Relaxed surfaces of Cr2Mo3O12 (Pbcn)

Miller indices refer to the conventional cell with roughly a = 12.8 Å, b = 9.2 Å, c = 9.3 Å. A slab's termination, or an adsorbate's site, needn't be the most stable one. Unless it was free, the lattice is the bulk crystal's, which may come from another functional.

A (100) slab with H2O added as an adsorbate (Cr8H2Mo12O49), relaxed in r2SCAN with the first 34 atoms held:
71
Lattice="9.2071 0 0 0 9.2866 0 0 0 27.068" pbc="T T F"
O 2.977 0.183 6.024
O 6.242 4.84 6.023
O 3.352 2.885 6.876
O 5.842 7.539 6.876
O 5.484 0.899 7.217
Mo 3.699 1.146 7.209
O 3.734 5.529 7.227
Mo 5.515 5.796 7.21
Cr 2.392 4.293 7.693
Cr 6.812 8.938 7.696
O 0.83 3.119 7.807
O 8.359 7.746 7.82
O 8.03 1.107 8.107
O 1.188 5.76 8.105
O 3.042 0.713 8.808
O 6.185 5.373 8.806
Mo 8.99 2.304 8.971
Mo 0.218 6.944 8.976
O 2.908 3.992 9.463
O 6.281 8.652 9.465
O 7.952 3.47 9.785
O 1.245 8.122 9.783
O 0.8 1.522 10.185
O 8.428 6.148 10.198
Cr 2.293 0.294 10.532
Cr 6.917 4.939 10.532
O 5.417 3.721 10.87
O 3.78 8.35 10.883
Mo 3.674 3.496 10.989
Mo 5.527 8.146 10.993
O 3.33 1.794 11.296
O 5.892 6.449 11.296
O 3.032 4.503 12.274
O 6.164 9.159 12.278
O 7.755 4.417 12.18
O 1.627 9.117 12.302
O 1.338 6.469 13.505
O 7.768 1.884 13.583
Mo 0.963 8.188 13.631
O 8.43 8.405 13.633
Mo 8.179 3.609 13.662
O 0.714 3.815 13.922
Cr 6.873 0.197 14.094
Cr 2.357 4.88 14.116
O 3.883 6.054 14.394
O 5.249 1.185 14.545
O 3.447 3.376 14.721
O 6.022 7.85 14.697
O 7.099 4.451 14.801
O 1.634 8.837 15.149
Mo 4.852 6.901 15.599
Mo 4.408 2.249 15.669
O 7.552 0.422 15.91
O 1.877 5.196 15.971
O 8.452 3.085 16.566
O 3.821 7.952 16.575
O 3.334 1.293 16.702
O 5.621 3.059 16.673
Cr 7.033 4.443 16.71
O 5.631 5.774 16.713
O 8.353 5.852 16.772
Cr 2.229 9.001 16.908
Mo 8.357 1.395 17.163
Mo 0.851 5.815 17.292
O 0.798 0.797 17.518
O 1.39 7.485 17.692
O 7.439 1.435 18.606
O 0.909 4.827 18.684
O 7.161 4.235 18.751
H 7.055 3.284 18.965
H 8.07 4.456 19.028
